Relaxed surfaces of IrCu9Ga2Ni4 (Cmmm)

Miller indices refer to the conventional cell with roughly a = 10.2 Å, b = 10.3 Å, c = 3.6 Å. A slab's termination, or an adsorbate's site, needn't be the most stable one. Unless it was free, the lattice is the bulk crystal's, which may come from another functional.

A (041) slab (36 Cu, 8 Ga, 4 Ir and 16 Ni atoms), relaxed in RPBE:
64
Lattice="10.3645 0 0 -5.1823 9.0463 0 0 0 20.83" pbc="T T F"
Ga -2.577 6.027 7.085
Ga 2.577 6.027 7.085
Cu -3.863 8.267 7.144
Cu 3.863 8.267 7.144
Cu 2.584 1.524 7.245
Cu 7.781 1.524 7.245
Cu 0 1.608 7.19
Cu 5.182 1.456 7.285
Cu 3.877 3.71 7.256
Cu 6.487 3.71 7.256
Ni -1.284 3.831 7.308
Ni 1.284 3.831 7.308
Cu 0 6.043 7.264
Ir 5.182 5.966 7.294
Ni -1.288 8.281 7.336
Ni 1.288 8.281 7.336
Ir 0 0.002 9.257
Cu -1.291 2.312 9.331
Cu 1.291 2.312 9.331
Ni -1.308 6.803 9.323
Ni 1.308 6.803 9.323
Cu 5.182 0.005 9.382
Ni 3.891 2.234 9.363
Ni 6.474 2.234 9.363
Cu -2.593 4.541 9.355
Cu 2.593 4.541 9.355
Cu 5.182 4.474 9.405
Cu 0 4.56 9.355
Cu 3.873 6.73 9.406
Cu 6.491 6.73 9.406
Ga -2.554 9.043 9.362
Ga 2.554 9.043 9.362
Cu 5.182 3.017 11.448
Cu -1.309 5.337 11.424
Cu 1.309 5.337 11.424
Cu 0 7.594 11.425
Cu 1.291 0.709 11.499
Cu 9.073 0.709 11.499
Ni 3.891 0.788 11.467
Ni 6.474 0.788 11.467
Ga 2.628 3.025 11.468
Ga 7.736 3.025 11.468
Ni 3.874 5.265 11.507
Ni 6.491 5.265 11.507
Cu -2.59 7.527 11.475
Cu 2.59 7.527 11.475
Cu 5.182 7.508 11.475
Ir 0 3.019 11.573
Cu 5.182 1.565 13.545
Ni 3.894 3.787 13.494
Ni 6.471 3.787 13.494
Ir 0 6.102 13.536
Ni -3.898 8.237 13.522
Ni 3.898 8.237 13.522
Cu 0 1.413 13.64
Cu 2.584 1.498 13.585
Cu 7.781 1.498 13.585
Cu 5.182 6.024 13.566
Cu -1.305 8.358 13.574
Cu 1.305 8.358 13.574
Cu -1.319 3.801 13.686
Cu 1.319 3.801 13.686
Ga -2.605 6.041 13.745
Ga 2.605 6.041 13.745

A (041) slab with C added as an adsorbate (1 C, 36 Cu, 8 Ga, 4 Ir and 16 Ni atoms), relaxed in RPBE with the first 32 atoms held:
65
Lattice="10.3645 0 0 -5.1823 9.0463 0 0 0 20.83" pbc="T T F"
Ga -2.577 6.027 5.835
Ga 2.577 6.027 5.835
Cu 0 1.608 5.94
Cu -3.863 8.267 5.894
Cu 3.863 8.267 5.894
Cu 2.584 1.524 5.995
Cu 5.182 1.456 6.035
Cu 7.781 1.524 5.995
Cu 3.877 3.71 6.006
Cu 6.487 3.71 6.006
Cu 0 6.043 6.014
Ir 5.182 5.966 6.044
Ni -1.284 3.831 6.058
Ni 1.284 3.831 6.058
Ni -1.288 8.281 6.086
Ni 1.288 8.281 6.086
Ir 0 0.002 8.007
Cu 5.182 0.005 8.132
Ni 3.891 2.234 8.113
Ni 6.474 2.234 8.113
Cu -1.291 2.312 8.081
Cu 1.291 2.312 8.081
Cu -2.593 4.541 8.105
Cu 2.593 4.541 8.105
Cu 0 4.56 8.105
Ni -1.308 6.803 8.073
Ni 1.308 6.803 8.073
Ga -2.554 9.043 8.112
Ga 2.554 9.043 8.112
Cu 5.182 4.474 8.155
Cu 3.873 6.73 8.156
Cu 6.491 6.73 8.156
Cu 0 7.572 10.149
Cu 1.313 0.706 10.236
Cu 9.052 0.706 10.236
Ni 3.894 0.788 10.218
Ni 6.471 0.788 10.218
Ga 2.633 3.04 10.214
Cu 5.182 3.037 10.2
Ga 7.732 3.04 10.214
Cu -1.305 5.305 10.168
Cu 1.305 5.305 10.168
Cu -2.552 7.51 10.202
Cu 2.552 7.51 10.202
Cu 5.182 7.542 10.23
Ni 3.895 5.305 10.277
Ni 6.47 5.305 10.277
Ir 0 2.97 10.368
Cu 2.643 1.553 12.322
Cu 5.182 1.625 12.305
Cu 7.722 1.553 12.322
Ni 3.911 3.845 12.25
Ni 6.453 3.845 12.25
Ir 0 6.093 12.275
Ni -3.581 8.257 12.319
Ni 3.581 8.257 12.319
Cu -1.204 8.39 12.313
Cu 1.204 8.39 12.313
Cu 5.182 6.211 12.418
Cu 0 1.249 12.452
Cu -1.307 3.759 12.457
Cu 1.307 3.759 12.457
Ga -2.56 5.97 12.5
Ga 2.56 5.97 12.5
C 5.182 8.308 12.971

A (041) slab with C added as an adsorbate (1 C, 36 Cu, 8 Ga, 4 Ir and 16 Ni atoms), relaxed in RPBE with the first 32 atoms held:
65
Lattice="10.3645 0 0 -5.1823 9.0463 0 0 0 20.83" pbc="T T F"
Ga -2.577 6.027 5.835
Ga 2.577 6.027 5.835
Cu 0 1.608 5.94
Cu -3.863 8.267 5.894
Cu 3.863 8.267 5.894
Cu 2.584 1.524 5.995
Cu 5.182 1.456 6.035
Cu 7.781 1.524 5.995
Cu 3.877 3.71 6.006
Cu 6.487 3.71 6.006
Cu 0 6.043 6.014
Ir 5.182 5.966 6.044
Ni -1.284 3.831 6.058
Ni 1.284 3.831 6.058
Ni -1.288 8.281 6.086
Ni 1.288 8.281 6.086
Ir 0 0.002 8.007
Cu 5.182 0.005 8.132
Ni 3.891 2.234 8.113
Ni 6.474 2.234 8.113
Cu -1.291 2.312 8.081
Cu 1.291 2.312 8.081
Cu -2.593 4.541 8.105
Cu 2.593 4.541 8.105
Cu 0 4.56 8.105
Ni -1.308 6.803 8.073
Ni 1.308 6.803 8.073
Ga -2.554 9.043 8.112
Ga 2.554 9.043 8.112
Cu 5.182 4.474 8.155
Cu 3.873 6.73 8.156
Cu 6.491 6.73 8.156
Cu 1.291 0.711 10.238
Cu 9.073 0.711 10.238
Ni 3.9 0.793 10.232
Ni 6.465 0.793 10.232
Ga 2.629 3.018 10.196
Cu 5.182 3.013 10.194
Ga 7.736 3.018 10.196
Cu -1.311 5.337 10.179
Cu 1.311 5.337 10.179
Cu -2.592 7.527 10.221
Cu 2.592 7.527 10.221
Cu 5.182 7.51 10.225
Cu 0 7.595 10.164
Ir 0 3.02 10.324
Ni 3.889 5.252 10.288
Ni 6.476 5.252 10.288
Cu 2.552 1.505 12.318
Cu 7.812 1.505 12.318
Ni 3.82 3.847 12.338
Ni 6.544 3.847 12.338
Ir 0 6.129 12.285
Cu 5.182 6.069 12.35
Ni -3.899 8.258 12.262
Ni 3.899 8.258 12.262
Cu -1.307 8.377 12.313
Cu 1.307 8.377 12.313
Cu 0 1.427 12.387
Cu 5.182 1.544 12.393
Cu -1.295 3.832 12.432
Cu 1.295 3.832 12.432
Ga -2.583 6.112 12.529
Ga 2.583 6.112 12.529
C 5.182 3.268 13.266

A (401) slab (36 Cu, 8 Ga, 4 Ir and 16 Ni atoms), relaxed in RPBE:
64
Lattice="10.4252 0 0 5.2126 9.0288 0 0 0 20.7706" pbc="T T F"
Ga 10.425 1.607 7.149
Ga 5.213 1.389 7.189
Cu 2.605 1.48 7.246
Cu 7.82 1.48 7.246
Cu 3.869 3.702 7.16
Cu 6.557 3.702 7.16
Cu 7.838 6.001 7.174
Cu 10.425 6.03 7.186
Cu 13.012 6.001 7.174
Cu 6.556 8.21 7.196
Cu 14.295 8.21 7.196
Ni 9.158 3.762 7.292
Ni 11.693 3.762 7.292
Ir 5.213 5.906 7.312
Ni 9.155 8.252 7.311
Ni 11.695 8.252 7.311
Ir 10.425 0.024 9.288
Cu 1.376 2.275 9.349
Ni 3.942 2.255 9.31
Ni 6.484 2.255 9.31
Cu 9.049 2.275 9.349
Cu 2.626 4.523 9.307
Cu 7.799 4.523 9.307
Ga 10.425 4.556 9.309
Ni 9.138 6.766 9.306
Ni 11.712 6.766 9.306
Cu 7.872 9.024 9.336
Cu 12.978 9.024 9.336
Cu 5.213 0.015 9.366
Ga 5.213 4.485 9.386
Cu 6.598 6.773 9.355
Cu 14.252 6.773 9.355
Cu 1.376 0.752 11.422
Cu 9.049 0.752 11.422
Cu 2.66 3.032 11.435
Cu 5.213 3.012 11.405
Cu 7.765 3.032 11.435
Cu 9.039 5.283 11.416
Cu 11.811 5.283 11.416
Ga 10.425 7.571 11.385
Ni 3.942 0.773 11.461
Ni 6.484 0.773 11.461
Ir 10.425 3.003 11.483
Ni 3.925 5.29 11.465
Ni 6.5 5.29 11.465
Ga 5.213 7.5 11.461
Cu 7.839 7.533 11.463
Cu 13.012 7.533 11.463
Cu 2.605 1.548 13.524
Cu 7.82 1.548 13.524
Ni 3.942 3.804 13.459
Ni 6.483 3.804 13.459
Ir 10.425 6.15 13.459
Ni 6.48 8.294 13.479
Ni 14.37 8.294 13.479
Ga 10.425 1.42 13.622
Ga 5.213 1.638 13.582
Cu 9.082 3.846 13.575
Cu 11.768 3.846 13.575
Cu 5.213 6.026 13.584
Cu 7.799 6.055 13.597
Cu 13.051 6.055 13.597
Cu 9.081 8.354 13.611
Cu 11.769 8.354 13.611

A (401) slab with C added as an adsorbate (1 C, 36 Cu, 8 Ga, 4 Ir and 16 Ni atoms), relaxed in RPBE with the first 32 atoms held:
65
Lattice="10.4252 0 0 5.2126 9.0288 0 0 0 20.7706" pbc="T T F"
Ga 5.213 1.389 5.939
Ga 10.425 1.607 5.899
Cu 3.869 3.702 5.91
Cu 6.557 3.702 5.91
Cu 7.838 6.001 5.924
Cu 10.425 6.03 5.936
Cu 13.012 6.001 5.924
Cu 6.556 8.21 5.946
Cu 14.295 8.21 5.946
Cu 2.605 1.48 5.996
Cu 7.82 1.48 5.996
Ni 9.158 3.762 6.042
Ni 11.693 3.762 6.042
Ir 5.213 5.906 6.062
Ni 9.155 8.252 6.061
Ni 11.695 8.252 6.061
Ir 10.425 0.024 8.038
Cu 5.213 0.015 8.116
Cu 1.376 2.275 8.099
Ni 3.942 2.255 8.06
Ni 6.484 2.255 8.06
Cu 9.049 2.275 8.099
Cu 2.626 4.523 8.057
Ga 5.213 4.485 8.136
Cu 7.799 4.523 8.057
Ga 10.425 4.556 8.059
Cu 6.598 6.773 8.105
Ni 9.138 6.766 8.056
Ni 11.712 6.766 8.056
Cu 14.252 6.773 8.105
Cu 7.872 9.024 8.086
Cu 12.978 9.024 8.086
Cu 5.221 3.005 10.146
Ga 10.408 7.584 10.12
Cu 9.054 0.749 10.168
Cu 1.373 0.753 10.165
Ni 3.938 0.774 10.193
Ni 6.486 0.767 10.211
Cu 2.666 3.022 10.174
Cu 7.778 3.041 10.192
Ni 3.921 5.281 10.216
Ni 6.516 5.286 10.216
Cu 9.077 5.3 10.18
Cu 11.8 5.276 10.187
Ga 5.203 7.49 10.202
Cu 7.833 7.516 10.221
Cu 12.999 7.519 10.221
Ir 10.419 3.026 10.264
Ni 3.97 3.777 12.2
Ni 6.48 3.766 12.205
Ni 6.481 8.281 12.206
Ni 14.382 8.273 12.226
Cu 2.622 1.512 12.262
Cu 7.833 1.519 12.265
Ga 5.219 1.62 12.323
Cu 11.856 3.784 12.325
Cu 5.23 6.007 12.325
Cu 9.117 8.359 12.307
Ga 10.443 1.386 12.382
Cu 9.083 3.747 12.413
Cu 7.747 6.04 12.424
Cu 13.135 6.027 12.381
Ir 10.552 6.103 12.357
Cu 11.805 8.349 12.365
C 9.303 5.403 13.434

A (401) slab with C added as an adsorbate (1 C, 36 Cu, 8 Ga, 4 Ir and 16 Ni atoms), relaxed in RPBE with the first 32 atoms held:
65
Lattice="10.4252 0 0 5.2126 9.0288 0 0 0 20.7706" pbc="T T F"
Ga 5.213 1.389 5.939
Ga 10.425 1.607 5.899
Cu 3.869 3.702 5.91
Cu 6.557 3.702 5.91
Cu 7.838 6.001 5.924
Cu 10.425 6.03 5.936
Cu 13.012 6.001 5.924
Cu 6.556 8.21 5.946
Cu 14.295 8.21 5.946
Cu 2.605 1.48 5.996
Cu 7.82 1.48 5.996
Ni 9.158 3.762 6.042
Ni 11.693 3.762 6.042
Ir 5.213 5.906 6.062
Ni 9.155 8.252 6.061
Ni 11.695 8.252 6.061
Ir 10.425 0.024 8.038
Cu 5.213 0.015 8.116
Cu 1.376 2.275 8.099
Ni 3.942 2.255 8.06
Ni 6.484 2.255 8.06
Cu 9.049 2.275 8.099
Cu 2.626 4.523 8.057
Ga 5.213 4.485 8.136
Cu 7.799 4.523 8.057
Ga 10.425 4.556 8.059
Cu 6.598 6.773 8.105
Ni 9.138 6.766 8.056
Ni 11.712 6.766 8.056
Cu 14.252 6.773 8.105
Cu 7.872 9.024 8.086
Cu 12.978 9.024 8.086
Cu 5.213 3 10.142
Ga 10.425 7.563 10.125
Ni 3.947 0.742 10.238
Ni 6.478 0.742 10.238
Cu 1.374 0.759 10.171
Cu 9.051 0.759 10.171
Cu 2.663 3.025 10.18
Cu 7.762 3.025 10.18
Ir 10.425 3.031 10.235
Ni 3.929 5.283 10.193
Ni 6.496 5.283 10.193
Cu 9.039 5.288 10.179
Cu 11.811 5.288 10.179
Ga 5.213 7.499 10.199
Cu 7.848 7.533 10.224
Cu 13.002 7.533 10.224
Ni 3.944 3.792 12.202
Ni 6.481 3.792 12.202
Ni 6.463 8.296 12.219
Ni 14.387 8.296 12.219
Cu 2.596 1.545 12.279
Cu 7.829 1.545 12.279
Ga 5.213 1.669 12.318
Cu 5.213 6.018 12.316
Cu 7.742 6.003 12.32
Ir 10.425 6.029 12.327
Cu 13.108 6.003 12.32
Ga 10.425 1.427 12.388
Cu 9.055 3.784 12.352
Cu 11.796 3.784 12.352
Cu 9.015 8.389 12.444
Cu 11.836 8.389 12.444
C 10.425 7.444 13.415

A (401) slab with C added as an adsorbate (1 C, 36 Cu, 8 Ga, 4 Ir and 16 Ni atoms), relaxed in RPBE with the first 32 atoms held:
65
Lattice="10.4252 0 0 5.2126 9.0288 0 0 0 20.7706" pbc="T T F"
Ga 5.213 1.389 5.939
Ga 10.425 1.607 5.899
Cu 3.869 3.702 5.91
Cu 6.557 3.702 5.91
Cu 7.838 6.001 5.924
Cu 10.425 6.03 5.936
Cu 13.012 6.001 5.924
Cu 6.556 8.21 5.946
Cu 14.295 8.21 5.946
Cu 2.605 1.48 5.996
Cu 7.82 1.48 5.996
Ni 9.158 3.762 6.042
Ni 11.693 3.762 6.042
Ir 5.213 5.906 6.062
Ni 9.155 8.252 6.061
Ni 11.695 8.252 6.061
Ir 10.425 0.024 8.038
Cu 5.213 0.015 8.116
Cu 1.376 2.275 8.099
Ni 3.942 2.255 8.06
Ni 6.484 2.255 8.06
Cu 9.049 2.275 8.099
Cu 2.626 4.523 8.057
Ga 5.213 4.485 8.136
Cu 7.799 4.523 8.057
Ga 10.425 4.556 8.059
Cu 6.598 6.773 8.105
Ni 9.138 6.766 8.056
Ni 11.712 6.766 8.056
Cu 14.252 6.773 8.105
Cu 7.872 9.024 8.086
Cu 12.978 9.024 8.086
Cu 5.207 3.005 10.145
Ga 10.412 7.586 10.148
Ni 3.936 0.748 10.242
Cu 1.371 0.759 10.171
Ni 6.482 0.782 10.202
Cu 9.048 0.763 10.169
Cu 2.662 3.025 10.18
Cu 7.766 3.048 10.18
Ir 10.429 3.029 10.239
Ni 3.924 5.28 10.212
Ni 6.516 5.293 10.219
Cu 9.073 5.309 10.201
Cu 11.823 5.281 10.154
Ga 5.21 7.496 10.201
Cu 7.829 7.529 10.22
Cu 13.012 7.523 10.2
Ni 3.936 3.79 12.212
Ni 6.458 3.778 12.193
Ni 6.435 8.312 12.22
Ni 14.368 8.296 12.213
Cu 2.585 1.548 12.275
Cu 7.808 1.544 12.269
Ga 5.199 1.631 12.323
Cu 9.057 3.784 12.326
Cu 11.781 3.824 12.336
Cu 5.191 6.017 12.321
Ir 10.51 6.12 12.348
Cu 11.825 8.357 12.305
Ga 10.407 1.427 12.39
Cu 7.677 6.009 12.438
Cu 13.104 6.036 12.363
Cu 9.008 8.376 12.444
C 9.195 6.664 13.434

A (401) slab with C added as an adsorbate (1 C, 36 Cu, 8 Ga, 4 Ir and 16 Ni atoms), relaxed in RPBE with the first 32 atoms held:
65
Lattice="10.4252 0 0 5.2126 9.0288 0 0 0 20.7706" pbc="T T F"
Ga 5.213 1.389 5.939
Ga 10.425 1.607 5.899
Cu 3.869 3.702 5.91
Cu 6.557 3.702 5.91
Cu 7.838 6.001 5.924
Cu 10.425 6.03 5.936
Cu 13.012 6.001 5.924
Cu 6.556 8.21 5.946
Cu 14.295 8.21 5.946
Cu 2.605 1.48 5.996
Cu 7.82 1.48 5.996
Ni 9.158 3.762 6.042
Ni 11.693 3.762 6.042
Ir 5.213 5.906 6.062
Ni 9.155 8.252 6.061
Ni 11.695 8.252 6.061
Ir 10.425 0.024 8.038
Cu 5.213 0.015 8.116
Cu 1.376 2.275 8.099
Ni 3.942 2.255 8.06
Ni 6.484 2.255 8.06
Cu 9.049 2.275 8.099
Cu 2.626 4.523 8.057
Ga 5.213 4.485 8.136
Cu 7.799 4.523 8.057
Ga 10.425 4.556 8.059
Cu 6.598 6.773 8.105
Ni 9.138 6.766 8.056
Ni 11.712 6.766 8.056
Cu 14.252 6.773 8.105
Cu 7.872 9.024 8.086
Cu 12.978 9.024 8.086
Cu 5.213 2.957 10.148
Ga 10.426 7.561 10.135
Cu 1.376 0.769 10.171
Ni 3.941 0.765 10.227
Ni 6.485 0.765 10.226
Cu 9.05 0.769 10.171
Cu 2.645 3.018 10.19
Cu 7.781 3.018 10.19
Ir 10.426 3.017 10.219
Ni 3.928 5.317 10.234
Ni 6.499 5.317 10.233
Cu 9.03 5.289 10.175
Cu 11.822 5.289 10.175
Cu 7.839 7.544 10.227
Cu 13.013 7.543 10.227
Ga 5.213 7.564 10.226
C 5.214 4.605 11.409
Ir 10.426 6.15 12.222
Ni 6.487 8.333 12.245
Ni 14.365 8.333 12.245
Cu 2.596 1.539 12.289
Cu 7.831 1.539 12.289
Ni 3.876 3.76 12.327
Ni 6.552 3.76 12.326
Cu 9.102 3.849 12.338
Cu 11.75 3.849 12.338
Ga 10.426 1.463 12.391
Ga 5.214 1.587 12.405
Cu 7.835 6.094 12.407
Cu 13.017 6.094 12.407
Cu 9.089 8.356 12.379
Cu 11.763 8.356 12.379
Cu 5.213 6.192 12.553
